Relaxed structures: amorphous Si26Te74 oxide

A learned potential made each cell by melting and quenching, and DFT then relaxed it at 0 K.

A cell of the glass, with its volume free (O68Si9Te25), relaxed in r2SCAN+rVV10:
102
Lattice="11.5265 0 0 0 11.5265 0 0 0 11.5265" pbc="T T T"
O 8.731 7.177 0.003
O 0.027 8.482 0.306
O 9.747 2.064 0.533
O 4.538 4.795 0.484
O 6.936 9.236 0.483
O 1.498 5.963 0.833
Te 2.28 7.644 0.853
Te 7.542 11.212 0.928
Te 8.287 5.511 0.963
Te 3.157 11.481 1.18
O 9.247 10.458 1.336
O 4.016 9.701 1.385
O 10.137 5.564 1.502
O 1.752 2.25 1.688
O 3.894 6.946 1.8
Si 4.324 5.365 2
O 1.57 10.775 2.071
O 8.2 1.028 2.381
Te 10.1 0.992 2.379
O 7.948 6.812 2.44
Te 5.461 9.128 2.531
O 6.433 10.768 2.463
Te 1.39 3.794 2.614
O 1.712 8.126 2.612
Te 9.594 8.088 2.584
O 4.093 0.472 2.838
O 3.185 4.498 2.767
O 5.687 5.208 2.819
Si 1.076 9.571 3.046
O 10.173 2.746 3.235
O 11.028 9.428 3.15
O 8.485 9.226 3.683
O 8.032 4.277 3.761
O 10.063 7.019 4.111
O 10.015 0.087 4.157
O 4.61 9.704 4.153
O 1.674 3.105 4.349
Si 9.26 3.431 4.42
Te 6.802 5.667 4.422
O 1.638 9.971 4.512
Te 3.84 0.198 4.731
O 4.337 2.137 4.68
Si 9.155 10.356 4.71
Te 11.419 6.134 5.131
O 10.242 4.37 5.301
O 4.734 7.067 5.294
O 7.812 11.041 5.382
O 8.809 2.258 5.454
O 5.881 4.354 5.451
O 1.207 7.59 5.568
Te 7.128 1.25 5.702
Te 3.462 3.43 5.699
O 9.939 9.439 5.786
O 5.304 0.029 5.909
Si 1.611 9.096 5.873
O 7.887 6.044 6.239
Te 4.933 8.566 6.298
Te 0.38 2.505 6.358
O 3.129 9.266 6.487
O 2.328 2.096 6.584
O 10.579 6.638 6.717
O 0.975 4.387 6.797
O 0.647 9.839 6.963
O 4.657 3.158 7.318
O 7.534 1.171 7.551
Te 5.693 4.765 7.62
Te 10.427 9.25 7.65
Te 8.992 5.479 7.658
O 9.281 10.768 7.822
O 11.318 2.074 8.008
O 7.375 4.085 8.03
O 4.627 7.65 8.013
O 2.428 6.122 8.101
Si 1.329 4.933 8.323
Si 8.264 0.185 8.668
O 8.488 6.947 8.701
Si 3.289 7.282 8.854
O 2.083 3.689 9.052
O 0.011 5.395 9.087
O 2.341 8.548 9.167
Te 2.266 10.504 9.201
O 4.301 10.465 9.159
O 0.041 9.982 9.334
O 6.957 11.021 9.398
O 5.205 4.516 9.549
Te 5.2 0.559 9.611
O 9.132 0.91 9.817
O 3.083 1.21 9.814
Te 10.31 2.487 10.344
O 3.805 6.668 10.282
O 9.228 9.366 10.287
Te 7.559 8.173 10.419
O 0.568 1.524 10.515
Te 2.117 2.661 10.666
O 9.332 4.795 10.746
Si 5.024 5.629 10.699
Te 11.056 5.686 11.11
O 6.339 6.515 11.058
Te 10.837 10.048 11.144
O 2.146 10.411 11.065
O 0.235 3.909 11.327
O 5.172 0.304 11.454

A cell of the glass, with its volume free (O68Si9Te25), relaxed in r2SCAN+rVV10:
102
Lattice="11.6137 0 0 0 11.6137 0 0 0 11.6137" pbc="T T T"
O 5.57 5.34 0.183
O 8.644 8.572 0.387
O 7.923 1.729 0.501
Te 4.427 3.643 0.485
O 8.134 5.719 0.668
Te 9.832 6.993 0.814
O 5.503 9.785 0.837
Te 4.397 11.339 0.755
O 2.337 7.447 0.925
O 2.959 2.324 0.99
O 0.426 1.055 1.37
O 11.384 8.183 1.577
O 5.663 3.046 1.84
O 3.591 4.808 1.775
O 10.436 5.303 1.783
Te 9.185 1.122 2.038
O 3.011 10.878 1.957
Te 1.363 2.443 2.059
Te 7.577 8.724 2.066
O 5.464 0.411 2.264
O 9.975 2.851 2.548
Te 1.458 7.979 2.497
Te 4.705 6.203 2.631
O 8.978 7.383 2.578
O 8.5 10.271 2.592
Si 6.048 1.793 2.848
O 7.668 1.66 3.071
Te 9.305 4.577 3.095
O 0.894 6.269 3.115
O 3.367 7.088 3.528
O 2.272 1.656 3.579
O 9.915 0.509 3.834
O 5.285 5.068 4.025
O 6.614 8.689 4.008
Te 3.053 11.532 4.027
O 1.456 10.548 4.164
Te 10.046 10.29 4.301
O 5.48 2.057 4.352
O 10.642 4.899 4.408
Si 0.503 5.632 4.545
O 1.539 4.389 4.797
O 6.105 11.241 5.053
O 8.558 3.688 5.441
O 8.621 10.204 5.495
O 7.387 6.317 5.598
Te 6.641 9.499 5.697
O 11.178 11.003 5.735
O 0.443 6.685 5.76
O 4.522 9.2 5.762
O 2.427 0.299 5.873
Te 5.215 5.933 5.905
Te 6.278 1.302 6.035
Si 1.202 10.799 6.026
O 0.429 2.327 6.223
Te 2.41 3.427 6.173
O 1.785 9.254 6.287
O 3.615 4.93 6.355
Te 10.282 1.925 6.543
O 6.112 4.362 6.635
Te 7.982 4.917 6.695
O 4.666 1.531 6.86
Te 3.361 8.73 7.194
Te 11.237 5.99 7.547
O 6.774 11.336 7.582
O 1.613 4.225 7.73
O 9.877 7.247 7.736
O 0.972 11.16 7.699
O 5.534 6.832 7.843
O 10.012 3.302 7.891
O 10.427 9.707 7.962
O 10.296 0.801 8.083
O 3.796 10.181 8.266
O 1.068 6.891 8.429
O 7.653 8.366 8.351
Si 11.165 11.094 8.444
Te 3.354 0.684 8.59
Si 6.455 7.435 8.988
O 3.138 2.646 9.216
Te 9.36 8.743 9.187
Si 1.894 3.651 9.285
Si 10.644 3.54 9.416
Te 6.819 11.335 9.445
O 7.635 1.461 9.471
O 10.788 5.16 9.48
O 4.925 0.724 9.588
O 0.496 2.876 9.637
O 8.614 10.48 9.608
O 7.189 6.303 9.887
O 3.237 7.311 10.029
O 5.623 8.471 9.957
O 1.017 8.882 10.065
O 11.299 11.125 10.075
O 2.278 0.203 10.264
O 2.175 4.893 10.285
Te 1.421 6.846 10.375
O 9.661 2.891 10.509
O 7.215 3.783 10.576
Si 8.118 2.437 10.69
Te 1.193 10.488 11.082
Si 7.074 5.294 11.154
O 3.382 9.775 11.178
Te 4.383 8.196 11.411

A cell of the glass, with its volume free (O66Si8Te25), relaxed in r2SCAN+rVV10:
99
Lattice="11.5348 0 0 0 11.5348 0 0 0 11.5348" pbc="T T T"
Te 5.649 8.611 0.059
O 5.51 10.549 0.08
O 11.507 9.629 0.21
Te 1.217 3.262 0.268
O 6.397 6.223 0.343
Te 5.339 4.63 0.475
Te 4.671 0.637 0.777
O 7.427 8.791 0.848
Te 8.675 1.537 0.861
O 11.448 4.706 0.853
O 8.738 11.132 1.336
Te 8.197 5.779 1.424
O 4.74 8.214 1.612
O 7.204 4.217 1.696
O 3.205 11.502 1.668
O 2.587 3.316 1.893
O 11.41 7.202 1.918
Si 8.175 9.759 1.972
O 5.907 0.888 2.163
Si 11.29 5.576 2.184
O 9.753 2.012 2.314
O 2.013 8.644 2.53
O 9.382 8.851 2.567
O 9.723 5.293 2.693
Te 11.463 8.928 2.722
O 7.406 6.619 2.939
Te 3.669 9.381 3.021
O 7.087 10.076 3.175
O 0.693 5.047 3.379
O 3.207 5.407 3.475
Te 2.23 3.724 3.695
Te 6.734 0.214 4.065
Te 10.233 2.93 4.186
O 4.086 7.916 4.193
O 4.168 3.263 4.29
Te 5.137 4.903 4.345
Te 8.662 6.898 4.488
O 11.421 8.213 4.501
O 4.985 11.308 4.503
O 8.41 2.679 4.712
O 2.577 10.229 4.692
O 10.633 1.181 4.833
Te 2.683 6.825 5.06
O 8.565 5.152 5.181
O 7.033 7.385 5.379
O 4.24 5.862 5.731
O 7.398 10.904 5.74
O 6.1 4.143 5.859
O 1.855 4.809 5.866
O 10.63 10.439 5.891
O 10.756 3.604 6.047
Te 3.473 11.266 5.953
O 9.307 8.153 6.218
Si 10.545 0.448 6.298
Te 7.832 3.669 6.342
Te 11.098 8.634 6.501
O 6.695 1.823 6.596
O 11.244 6.421 6.587
O 2.891 7.887 6.688
O 4.606 9.962 6.799
Te 0.413 4.784 7.082
O 9.212 0.889 7.156
Te 7.274 8.186 7.195
O 0.187 0.975 7.274
O 2.066 10.696 7.292
Te 7.412 0.34 7.475
Si 4.122 8.537 7.491
O 5.469 7.64 7.624
O 7.878 6.41 7.701
Si 1.39 0.354 8.17
O 2.495 1.521 8.292
O 10.249 9.373 8.402
O 6.881 4.156 8.672
O 9.619 4.528 8.668
O 2.868 4.081 8.913
O 2.155 6.389 8.891
O 4.847 2.292 9.018
O 3.617 8.829 9
O 7.399 1.622 9.242
Si 3.255 2.569 9.277
Si 6.32 2.834 9.443
Te 8.266 5.592 9.403
O 7.648 8.593 9.368
O 0.779 11.341 9.569
Te 10.006 2.633 9.694
O 9.822 6.969 9.815
Te 2.061 8.145 9.885
O 0.234 3.243 9.982
Si 2.96 5.408 9.981
Te 9.436 8.816 9.993
O 4.6 5.193 10.328
O 2.811 2.221 10.812
O 3.071 7.068 11.009
O 6.203 3.208 11.059
O 9.027 3.465 11.072
O 2.597 9.847 11.064
O 10.097 1.146 11.172
O 2.15 4.799 11.284
Te 1.172 11.006 11.458

A cell of the glass, with its volume free (O68Si9Te25), relaxed in r2SCAN+rVV10:
102
Lattice="11.6556 0 0 0 11.6556 0 0 0 11.6556" pbc="T T T"
O 1.991 8.25 0.048
O 7.21 10.355 0.079
O 3.106 10.74 0.112
O 9.101 2.911 0.268
O 3.763 4.195 0.324
Te 9.395 6.77 0.386
O 0.648 10.554 0.604
Te 10.758 2.004 0.7
O 1.275 5.175 0.716
O 9.516 0.301 1.033
Te 5.806 11.327 0.973
O 4.467 1.69 1.441
Si 2.541 4.382 1.357
O 6.064 6.849 1.363
O 4.218 8.796 1.398
Te 2.303 9.622 1.419
Te 7.821 3.024 1.745
O 2.055 2.893 1.838
O 7.051 0.712 1.967
O 8.498 4.8 2.292
Si 5.32 7.977 2.253
O 8.889 9.65 2.423
O 3.098 5.219 2.619
O 2.238 0.314 2.785
O 6.455 8.993 2.848
O 9.045 2.228 2.883
Te 9.122 11.537 2.85
O 11.114 0.018 2.993
Te 3.309 1.807 3.011
O 8.623 7.273 3.171
O 4.586 7.213 3.525
Si 7.939 8.774 3.594
O 4.793 0.392 3.699
Te 7.673 5.717 3.842
Si 3.268 6.281 3.804
O 1.94 7.187 3.917
O 6.114 2.827 4.234
O 0.723 9.581 4.248
Te 0.39 0.084 4.638
Te 6.335 1.056 4.6
O 8.4 9.781 4.827
O 11.59 2.053 4.868
O 7.156 7.694 4.919
O 8.971 5.036 4.964
O 3.601 5.449 5.166
Te 1.153 8.233 5.448
O 5.426 9.642 5.525
O 10.348 11.381 5.518
O 2.961 8.631 5.935
Te 3.759 10.522 5.918
O 11.282 4.457 6.057
Te 5.692 7.718 6.128
O 5.215 0.615 6.23
Si 11.083 2.824 6.193
O 9.515 2.442 6.519
O 2.713 3.321 6.463
O 2.244 0.686 6.574
Si 3.286 4.839 6.621
Te 10.018 5.791 6.628
O 6.722 5.979 6.576
Te 9.043 10.486 6.586
O 9.926 8.854 7.004
O 0.858 9.706 6.978
O 2.179 5.77 7.331
O 7.451 1.172 7.359
O 0.297 2.397 7.524
O 6.862 3.537 7.541
O 4.577 4.807 7.568
Si 6.184 4.989 7.731
O 6.452 8.491 7.695
Te 2.177 2.031 7.784
O 4.107 10.544 7.767
O 9.231 4.768 7.946
O 11.42 6.575 7.972
Te 8.446 2.652 8.114
Te 5.707 0.317 8.157
O 10.35 11.094 8.196
Si 1.216 6.214 8.545
Te 11.385 9.531 8.451
O 4.574 1.71 8.585
O 6.473 5.702 9.144
O 1.818 7.653 9.103
Te 7.75 7.885 9.106
O 7.936 9.78 9.174
O 1.205 10.706 9.451
O 1.208 5.089 9.706
O 8.13 0.766 9.977
Te 3.226 8.292 10.223
O 3.963 6.638 10.532
O 6.413 7.831 10.486
Te 8.763 10.881 10.674
O 11.115 0.846 10.847
O 9.205 8.115 10.775
Te 1.347 0.11 10.985
O 5.506 0.667 11.047
O 6.082 3.291 11.042
O 10.749 5.879 11.034
O 11.559 3.312 11.095
Si 0.356 4.852 11.076
Te 5.969 5.991 11.13
Te 4.468 2.457 11.158
O 8.006 5.728 11.318

A cell of the glass, with its volume free (O68Si9Te25), relaxed in r2SCAN+rVV10:
102
Lattice="11.605 0 0 0 11.605 0 0 0 11.605" pbc="T T T"
O 8.12 9.225 0.069
Te 8.39 7.3 0.319
O 0.128 4.016 0.393
O 4.465 7.928 0.437
Te 9.577 3.745 0.562
O 0.301 7.327 0.645
Te 4.897 11.402 0.732
O 9.699 5.618 0.848
O 3.338 10.265 0.752
O 1.633 1.691 0.871
O 7.532 4.02 0.957
Te 1.813 3.552 1.103
Te 4.853 6.177 1.09
O 4.88 3.427 1.736
Te 0.616 0.15 1.757
O 9.427 7.918 1.827
O 5.916 10.325 1.928
Te 6.558 2.717 1.964
O 3.467 5.967 2.246
O 10.948 1.394 2.363
O 6.106 6.864 2.391
Te 11.204 7.388 2.54
O 0.796 5.785 2.594
O 9.688 3.807 2.658
O 11.287 10.279 2.854
Te 7.862 10.524 2.908
O 1.55 3.392 3.006
O 1.922 0.317 3.153
Te 8.585 5.123 3.606
O 7.304 8.811 3.593
O 8.685 1.456 3.655
O 6.87 3.587 3.655
Te 5.453 8.319 3.722
O 10.2 6.29 3.825
O 6.756 0.018 4.008
Te 0.87 4.835 4.244
Te 3.247 10.977 4.218
Te 10.394 2.016 4.315
O 2.562 9.294 4.348
O 9.149 10.362 4.398
Si 10.769 10.544 4.368
Te 4.472 4.209 4.478
O 11.259 0.407 4.836
O 2.678 4.965 4.928
O 4.23 2.467 5.001
O 5.547 6.914 5.02
O 9.265 4.168 5.114
O 0.797 6.693 5.146
Te 7.521 1.301 5.372
O 5.448 9.627 5.35
O 11.456 9.621 5.473
O 7.948 6.148 5.646
O 2.689 0.08 5.893
O 9.287 1.486 6.035
Te 2.328 7.243 6.126
O 5.035 4.767 6.292
Si 6.405 9.953 6.626
O 7.184 11.39 6.603
Te 9.366 5.533 6.75
O 7.486 8.723 6.792
Te 5.978 6.361 6.881
Si 11.508 9.215 7.02
Te 3.911 1.2 7.068
O 10.139 8.365 7.213
O 1.348 8.472 7.153
O 2.573 2.565 7.284
O 1.962 5.981 7.504
O 4.515 7.546 7.489
O 8.512 4.118 7.643
Si 8.648 8.334 7.897
O 5.465 9.943 7.962
O 8.542 6.721 8.144
O 11.563 10.286 8.252
O 2.991 0.473 8.567
O 5.14 2.345 8.564
Si 5.077 8.544 8.783
O 1.243 3.98 8.944
O 3.884 4.881 8.945
Si 2.288 5.24 8.921
Te 1.741 2.045 9.02
O 8.577 9.495 9.016
O 8.054 2.164 9.225
Si 8.055 3.784 9.196
O 6.573 4.442 9.377
O 6.281 7.764 9.403
O 3.688 8.908 9.588
Te 6.813 0.722 9.655
O 0.29 8.116 9.653
Si 0.166 9.756 9.796
Te 4.892 3.564 9.991
O 1.922 6.154 10.237
O 3.002 2.569 10.313
O 9.135 4.366 10.257
Si 8.88 10.066 10.506
O 1.519 10.242 10.513
Te 11.476 6.502 10.59
O 9.663 7.495 10.58
O 10.494 10.216 10.698
O 5.582 10.795 10.746
O 8.289 11.581 10.656
O 6.153 1.763 11.086
Te 2.793 8.766 11.233

A cell of the glass, with its volume free (O68Si9Te25), relaxed in r2SCAN+rVV10:
102
Lattice="11.5109 0 0 0 11.5109 0 0 0 11.5109" pbc="T T T"
O 1.01 7.289 0.026
Te 8.033 3.097 0.106
O 8.477 5.039 0.061
O 8.71 9.932 0.201
Te 5.589 5.246 0.51
Te 3.418 2.38 0.552
O 10.826 5.568 0.614
O 1.509 0.323 0.819
O 7.523 0.956 0.773
Si 6.032 0.303 0.895
O 4.121 4.119 0.896
O 10.377 0.472 1.191
O 5.023 1.562 1.153
O 8.898 7.504 1.19
Te 1.139 5.622 1.277
O 6.817 3.684 1.436
O 2.114 9.254 1.386
Te 9.278 5.735 1.733
O 0.815 3.723 1.826
Te 9.002 10.939 1.852
Si 1.923 10.758 1.971
O 9.573 3.275 2.051
O 5.504 5.96 2.256
O 6.078 10.947 2.283
O 3.422 11.115 2.548
O 3.101 2.493 2.701
Te 11.164 2.542 2.804
Te 4.665 9.632 2.784
O 11.254 6.026 3.047
O 9.961 9.609 2.955
O 0.88 10.697 3.212
Si 5.56 5.413 3.826
Te 0.063 9.014 3.805
Te 4.48 2.061 3.888
Te 7.909 2.137 3.944
O 9.614 1.346 3.984
O 5.478 3.779 3.997
O 3.217 8.712 3.997
O 11.164 3.702 4.351
Si 0.147 5.276 4.452
O 4.221 5.991 4.488
O 6.893 6.053 4.466
O 5.206 10.093 4.524
O 1.759 5.353 4.599
O 9.315 7.483 4.796
Te 7.409 8.094 4.94
O 7.096 0.878 5.151
O 8.232 3.431 5.218
O 3.469 2.116 5.414
Si 2.985 5.874 5.506
O 0.021 9.582 5.529
O 11.075 6.023 5.726
Te 1.331 1.109 5.849
Te 3.927 8.948 5.777
O 8.055 9.917 5.754
O 5.538 7.969 6.066
O 2.825 7.331 6.222
Si 9.645 6.693 6.271
Si 7.5 11.334 6.346
O 7.893 7.349 6.636
O 3.33 4.813 6.692
O 11.203 0.639 6.78
O 1.333 2.728 6.765
Te 7.358 4.442 6.942
O 9.094 5.245 6.892
O 2.349 11.5 6.946
Te 9.863 2.101 7.198
O 8.678 0.549 7.273
O 6.202 11.05 7.261
O 10.297 7.662 7.46
Te 10.249 9.576 7.537
Te 3.036 3.436 7.934
O 5.282 3.055 7.962
O 8.095 3.109 8.01
Te 6.626 7.551 8.531
O 1.295 4.318 8.61
O 6.877 5.713 8.599
O 0.286 9.656 8.583
Te 2.333 10.18 8.562
O 4.128 11.056 8.915
O 10.504 2.18 8.958
O 4.727 7.507 9.026
O 9.051 9.466 9.115
Te 5.932 10.792 9.25
O 3.894 4.801 9.296
Si 5.62 2.485 9.423
O 6.473 1.084 9.461
O 1.742 0.12 9.648
Te 3.22 6.491 9.76
Te 0.127 3.827 10.004
O 4.196 2.274 10.231
O 2.507 9.082 10.291
O 6.536 3.459 10.397
O 7.453 7.698 10.389
Te 0.185 0.262 10.831
O 0.824 2.275 10.826
Te 9.234 8.322 10.786
O 1.571 4.777 11.081
O 5.492 10.856 11.245
O 0.115 9.787 11.341
O 3.986 6.535 11.482
Si 1.425 8.818 11.465
